Relaxed structures: Pnma MoO3(100) on Fd-3m Si(100)

5 cells of MoO3(100) on 5 of Si(100), with [01-2] along [01-3]; the film is strained by +4.2% and −1.6% in the plane and −1.9% along its normal. The learned potential PET-MAD placed the film on the substrate, for up to three pairs of terminations. DFT then relaxed up to 6 Å on each side of the interface, with the rest of the substrate held and the rest of the film rigid, and the same atoms of each slab alone.

The interface (10 H, 30 Mo, 90 O and 85 Si atoms), relaxed in r2SCAN+rVV10:
215
Lattice="3.8403 7.6806 0 -7.6806 3.8403 0 0 0 57.6" pbc="T T F"
H -1.918 1.659 6.917
H -5.758 5.5 6.917
H -1.918 5.5 6.917
H 1.923 5.5 6.917
H -1.918 9.34 6.917
H -5.766 3.691 8.067
H -1.926 3.691 8.067
H -5.766 7.531 8.067
H -1.926 7.531 8.067
H 1.915 7.531 8.067
Si -1.92 2.223 8.291
Si -5.761 6.063 8.291
Si -1.92 6.063 8.291
Si 1.92 6.063 8.291
Si -1.92 9.904 8.291
Si -0.001 1.895 9.582
Si -3.842 5.736 9.582
Si -0.001 5.736 9.582
Si -3.842 9.576 9.582
Si -0.001 9.576 9.582
Si -3.84 3.818 10.938
Si 0 3.818 10.938
Si -3.84 7.658 10.938
Si 0 7.658 10.938
Si -3.84 11.498 10.938
Si -5.761 3.842 12.294
Si -1.921 3.842 12.294
Si 1.92 3.842 12.294
Si -1.921 7.683 12.294
Si 1.92 7.683 12.294
Si -1.92 1.92 13.649
Si -5.76 5.76 13.649
Si -1.92 5.76 13.649
Si 1.92 5.76 13.649
Si -1.92 9.601 13.649
Si -3.84 1.92 15.007
Si 0 1.92 15.007
Si -3.84 5.76 15.007
Si 0 5.76 15.007
Si -3.84 9.601 15.007
Si 0 0 16.364
Si -3.84 3.84 16.364
Si 0 3.84 16.364
Si -3.84 7.681 16.364
Si 0 7.681 16.364
Si -5.76 3.84 17.722
Si -1.92 3.84 17.722
Si 1.92 3.84 17.722
Si -1.92 7.681 17.722
Si 1.92 7.681 17.722
Si -1.92 1.92 19.08
Si -5.76 5.76 19.08
Si -1.92 5.76 19.08
Si 1.92 5.76 19.08
Si -1.92 9.601 19.08
Si -3.84 1.92 20.438
Si 0 1.92 20.438
Si -3.84 5.76 20.438
Si 0 5.76 20.438
Si -3.84 9.601 20.438
Si 0 0 21.795
Si -3.84 3.84 21.795
Si 0 3.84 21.795
Si -3.84 7.681 21.795
Si 0 7.681 21.795
Si -5.76 3.84 23.153
Si -1.92 3.84 23.153
Si 1.92 3.84 23.153
Si -1.92 7.681 23.153
Si 1.92 7.681 23.153
Si -1.92 1.92 24.511
Si -5.76 5.76 24.511
Si -1.92 5.76 24.511
Si 1.92 5.76 24.511
Si -1.92 9.601 24.511
Si 0.007 1.958 25.843
Si -3.848 5.695 25.885
Si -0.007 5.799 25.891
Si -3.82 9.634 25.855
Si -0.022 9.556 25.877
Si -3.824 7.676 27.141
Si -7.636 3.918 27.211
Si 0.041 3.863 27.212
Si -3.906 3.734 27.281
Si -0.066 7.689 27.324
Si -1.889 3.751 28.524
Si 1.949 7.627 28.545
Si -5.701 7.771 28.54
Si -5.819 3.898 28.734
Si -2.038 7.655 28.667
Si -2.617 5.58 29.742
Si -1.421 1.807 29.825
Si -4.965 5.95 29.784
Si 2.407 5.811 29.937
Si -2.679 9.602 29.864
O -0.352 1.559 30.97
O 1.299 6.035 31.147
O -1.642 9.508 31.111
O -2.43 4.889 31.21
O -4.797 6.765 31.235
O -3.888 3.09 32.917
O -3.165 8.341 32.905
Mo -0.032 1.192 33.01
O -6.555 3.415 33.034
Mo -2.212 4.317 33.018
O -0.726 5.37 33.032
Mo 0.823 6.535 32.966
Mo -4.59 7.273 33.044
O 2.311 7.667 32.964
Mo -1.479 9.72 32.984
O -1.268 2.733 33.141
O -6.274 6.096 33.105
O -0.328 7.991 33.064
O 1.933 4.883 33.4
O -3.532 5.737 33.47
O 0.737 6.491 35.021
O -1.59 9.528 35.014
O -0.071 1.074 35.08
O -2.348 4.17 35.061
O -4.677 7.222 35.118
O -2.764 1.485 35.406
O 0.298 3.78 35.432
O -5.062 4.512 35.435
O -1.95 6.85 35.427
O -4.268 9.911 35.426
Mo -1.236 2.606 35.681
Mo -6.63 3.37 35.684
Mo 1.828 4.906 35.673
Mo -3.557 5.657 35.676
Mo -0.468 7.972 35.676
O -1.226 2.621 37.336
O -6.603 3.389 37.336
O 1.846 4.925 37.336
O -3.53 5.693 37.336
O -0.458 7.997 37.336
O -3.917 3.004 37.893
O -0.845 5.309 37.893
O -6.221 6.077 37.893
O 2.227 7.613 37.893
O -3.149 8.381 37.893
Mo -4.018 2.916 39.561
Mo -0.946 5.221 39.561
Mo -6.322 5.989 39.561
Mo 2.126 7.525 39.561
Mo -3.25 8.293 39.561
O -0.079 1.177 39.8
O -2.384 4.249 39.8
O 0.689 6.553 39.8
O -4.688 7.321 39.8
O -1.615 9.625 39.8
O -2.719 1.559 40.027
O 0.353 3.863 40.027
O -5.023 4.631 40.027
O -1.951 6.935 40.027
O -4.255 10.007 40.027
O -3.828 3.112 41.873
O -0.755 5.416 41.873
O -6.132 6.185 41.873
O 2.317 7.721 41.873
O -3.06 8.489 41.873
O -1.094 2.733 42.103
O -6.47 3.501 42.103
O 1.979 5.037 42.103
O -3.398 5.805 42.103
O -0.326 8.109 42.103
Mo -2.52 1.745 42.34
Mo 0.552 4.049 42.34
Mo -4.824 4.817 42.34
Mo -1.752 7.121 42.34
Mo -4.056 10.194 42.34
O -2.621 1.652 44.008
O 0.451 3.956 44.008
O -4.925 4.724 44.008
O -1.853 7.028 44.008
O -4.157 10.101 44.008
O 0.065 1.27 44.569
O -2.239 4.343 44.569
O 0.833 6.647 44.569
O -4.543 7.415 44.569
O -1.471 9.719 44.569
Mo 0.166 1.359 46.235
Mo -2.138 4.431 46.235
Mo 0.934 6.736 46.235
Mo -4.443 7.504 46.235
Mo -1.37 9.808 46.235
O -3.802 3.149 46.481
O -0.73 5.453 46.481
O -6.107 6.221 46.481
O 2.342 7.757 46.481
O -3.034 8.525 46.481
O -1.144 2.744 46.694
O -6.52 3.512 46.694
O 1.928 5.048 46.694
O -3.448 5.816 46.694
O -0.376 8.12 46.694
O -0.015 1.2 48.568
O -2.319 4.273 48.568
O 0.753 6.577 48.568
O -4.623 7.345 48.568
O -1.551 9.649 48.568
O -2.744 1.573 48.802
O 0.328 3.877 48.802
O -5.049 4.645 48.802
O -1.976 6.949 48.802
O -4.281 10.022 48.802
Mo -1.299 2.555 49.038
Mo 1.773 4.859 49.038
Mo -3.603 5.627 49.038
Mo -0.531 7.932 49.038
Mo -2.835 11.004 49.038
O -1.191 2.655 50.696
O -6.567 3.423 50.696
O 1.881 4.959 50.696
O -3.495 5.727 50.696
O -0.423 8.031 50.696

The strained slab of Pnma MoO3(100) alone (30 Mo and 90 O atoms), relaxed in r2SCAN+rVV10:
120
Lattice="3.8403 7.6806 0 -7.6806 3.8403 0 0 0 33.6" pbc="T T F"
O -0.146 1.064 7.115
O -2.451 4.136 7.117
O 0.621 6.44 7.116
O -4.756 7.208 7.117
O -1.682 9.513 7.115
Mo -0.028 1.136 8.774
Mo -2.332 4.208 8.775
Mo 0.74 6.512 8.774
Mo -4.636 7.28 8.775
Mo -1.564 9.584 8.774
O -4.046 3.009 9.019
O -0.973 5.312 9.019
O -6.35 6.081 9.02
O 2.099 7.617 9.018
O -3.277 8.384 9.019
O -1.364 2.602 9.243
O -6.741 3.37 9.243
O 1.708 4.906 9.244
O -3.669 5.674 9.245
O -0.596 7.978 9.243
O -0.214 1.067 11.124
O -2.518 4.14 11.124
O 0.555 6.444 11.124
O -4.822 7.212 11.124
O -1.749 9.516 11.124
O -2.895 1.473 11.343
O 0.177 3.778 11.343
O -5.199 4.545 11.343
O -2.127 6.85 11.343
O -4.431 9.922 11.343
Mo -1.17 2.668 11.591
Mo -6.547 3.435 11.591
Mo 1.902 4.972 11.591
Mo -3.474 5.74 11.591
Mo -0.402 8.044 11.591
O -1.291 2.603 13.254
O -6.667 3.371 13.254
O 1.782 4.907 13.254
O -3.595 5.675 13.254
O -0.523 7.979 13.254
O -3.982 2.987 13.811
O -0.91 5.291 13.811
O -6.286 6.059 13.811
O 2.163 7.595 13.811
O -3.214 8.363 13.811
Mo -4.083 2.899 15.479
Mo -1.01 5.203 15.479
Mo -6.387 5.971 15.479
Mo 2.062 7.507 15.479
Mo -3.315 8.275 15.479
O -0.144 1.159 15.718
O -2.448 4.231 15.718
O 0.624 6.535 15.718
O -4.752 7.303 15.718
O -1.68 9.608 15.718
O -2.783 1.541 15.945
O 0.289 3.845 15.945
O -5.088 4.613 15.945
O -2.015 6.917 15.945
O -4.319 9.99 15.945
O -3.892 3.095 17.791
O -0.82 5.399 17.791
O -6.196 6.167 17.791
O 2.252 7.703 17.791
O -3.124 8.471 17.791
O -1.158 2.715 18.021
O -6.534 3.483 18.021
O 1.914 5.019 18.021
O -3.462 5.787 18.021
O -0.39 8.091 18.021
Mo -2.584 1.727 18.258
Mo 0.488 4.032 18.258
Mo -4.889 4.8 18.258
Mo -1.816 7.104 18.258
Mo -4.121 10.176 18.258
O -2.686 1.634 19.926
O 0.387 3.938 19.926
O -4.99 4.707 19.926
O -1.918 7.011 19.926
O -4.222 10.083 19.926
O 0.001 1.253 20.487
O -2.303 4.325 20.487
O 0.769 6.629 20.487
O -4.607 7.397 20.487
O -1.535 9.701 20.487
Mo 0.101 1.341 22.152
Mo -2.203 4.414 22.152
Mo 0.869 6.718 22.152
Mo -4.507 7.486 22.152
Mo -1.435 9.79 22.152
O -3.867 3.131 22.398
O -0.795 5.435 22.398
O -6.171 6.203 22.398
O 2.277 7.739 22.398
O -3.099 8.507 22.398
O -1.208 2.726 22.612
O -6.585 3.494 22.612
O 1.864 5.03 22.612
O -3.513 5.798 22.612
O -0.44 8.102 22.612
O -0.079 1.183 24.486
O -2.383 4.255 24.486
O 0.689 6.559 24.486
O -4.688 7.327 24.486
O -1.615 9.632 24.486
O -2.809 1.555 24.719
O 0.263 3.859 24.719
O -5.113 4.628 24.719
O -2.041 6.932 24.719
O -4.345 10.004 24.719
Mo -1.364 2.537 24.956
Mo 1.709 4.842 24.956
Mo -3.668 5.61 24.956
Mo -0.596 7.914 24.956
Mo -2.9 10.986 24.956
O -1.255 2.637 26.614
O -6.632 3.405 26.614
O 1.817 4.941 26.614
O -3.559 5.709 26.614
O -0.487 8.013 26.614
